Relaxed surfaces of VN6ScTi2Mg2 (P3m1)

Miller indices refer to the conventional cell with roughly a = 3.0 Å, c = 14.8 Å. A slab's termination, or an adsorbate's site, needn't be the most stable one. Unless it was free, the lattice is the bulk crystal's, which may come from another functional.

A (01-14) slab (10 Mg, 30 N, 5 Sc, 10 Ti and 5 V atoms), relaxed in PBEsol with the first 12 atoms held:
60
Lattice="2.9895 0 0 0 18.1518 0 0 0 23.5395" pbc="T T F"
N 1.495 4.587 11.733
Ti 0 6.077 11.748
Mg 0 9.105 11.747
N 1.495 10.681 11.703
N 1.495 16.724 11.708
N 1.495 1.412 11.837
Sc 0 2.977 11.8
N 1.495 7.487 11.82
Ti 0 12.119 11.755
N 1.495 13.542 11.817
Mg 0 15.139 11.758
V 0 18.137 11.777
N 1.495 1.635 7.447
N 1.495 7.757 7.424
N 1.495 4.49 7.542
Mg 0 6.166 7.467
Mg 0 12.241 7.498
N 1.495 13.882 7.523
N 1.495 16.584 7.531
Sc 0 18.139 7.496
Ti 0 3.099 7.632
Ti 0 9.112 7.621
N 1.495 10.591 7.567
V 0 15.212 7.8
N 0 3.105 9.575
Ti 1.495 4.646 9.65
Mg 1.495 7.611 9.627
N 0 9.201 9.556
Ti 1.495 10.691 9.592
N 0 15.257 9.626
Sc 1.495 1.468 9.669
N 0 6.026 9.674
N 0 12.08 9.69
Mg 1.495 13.646 9.679
V 1.495 16.754 9.708
N 0 18.104 9.65
N 0 0.056 13.808
N 0 12.155 13.834
V 1.495 1.452 13.873
N 0 2.905 13.927
Sc 1.495 4.498 13.902
N 0 6.07 13.928
Ti 1.495 7.508 13.879
Mg 1.495 10.578 13.877
Ti 1.495 13.54 13.925
Mg 1.495 16.639 13.862
N 0 8.977 13.967
N 0 15.031 13.953
V 0 2.886 15.79
N 1.495 1.543 15.945
Ti 0 9.085 15.901
N 1.495 13.654 15.949
Ti 0 15.138 15.879
N 1.495 7.552 16.04
Mg 0 12.041 16.049
Mg 0 18.06 16.004
N 1.495 4.323 16.092
Sc 0 5.958 16.086
N 1.495 10.403 16.091
N 1.495 16.48 16.068

A (01-13) slab (10 Mg, 30 N, 5 Sc, 10 Ti and 5 V atoms), relaxed in PBEsol with the first 23 atoms held:
60
Lattice="2.9895 0 0 -1.4947 16.8098 0 0 0 26.2298" pbc="T T F"
N 0 6.224 10.985
Mg 1.495 7.838 11.117
N 0 9.407 11.272
Ti 1.495 10.826 11.506
N 0 12.231 11.747
Mg 1.495 13.822 11.892
N 0 15.401 12.042
V 1.495 16.793 12.29
N 1.495 1.392 12.529
Sc 0 2.949 12.691
N 1.495 4.554 12.828
Ti 0 6.031 13.031
N 1.495 7.42 13.281
Mg 0 9.034 13.413
N 1.495 10.604 13.568
Ti 0 12.023 13.802
N 1.495 13.427 14.043
Mg 0 15.018 14.188
N 1.495 16.597 14.338
V 1.495 1.18 14.586
N 0 2.588 14.825
Sc 1.495 4.145 14.987
N 0 5.751 15.124
N 0 13.464 7.554
Sc 0 0.58 8.047
V 1.495 14.42 7.97
N 0 15.932 7.952
N 1.495 2.214 8.216
Ti 0 3.621 8.582
N 1.495 5.001 8.672
Mg 0 6.648 8.798
N 1.495 8.197 8.97
Ti 0 9.524 9.323
N 1.495 10.938 9.474
Mg 0 12.483 9.476
N 1.495 14.22 9.783
V 0 15.719 10.092
N 0 0.237 10.188
Sc 1.495 1.741 10.396
N 0 3.367 10.514
Ti 1.495 4.882 10.777
Ti 1.495 7.172 15.305
N 0 8.619 15.585
Mg 1.495 10.21 15.705
N 0 11.781 15.863
Ti 1.495 13.135 16.096
N 0 14.611 16.35
Mg 1.495 16.223 16.454
N 1.495 0.988 16.677
V 0 2.41 16.711
N 1.495 3.758 17.146
Sc 0 5.379 17.296
N 1.495 6.952 17.458
Ti 0 8.474 17.516
N 1.495 9.761 17.874
Mg 0 11.365 18.042
N 1.495 12.972 18.154
Ti 0 14.404 18.257
N 1.495 15.738 18.644
Mg 1.495 0.366 18.743
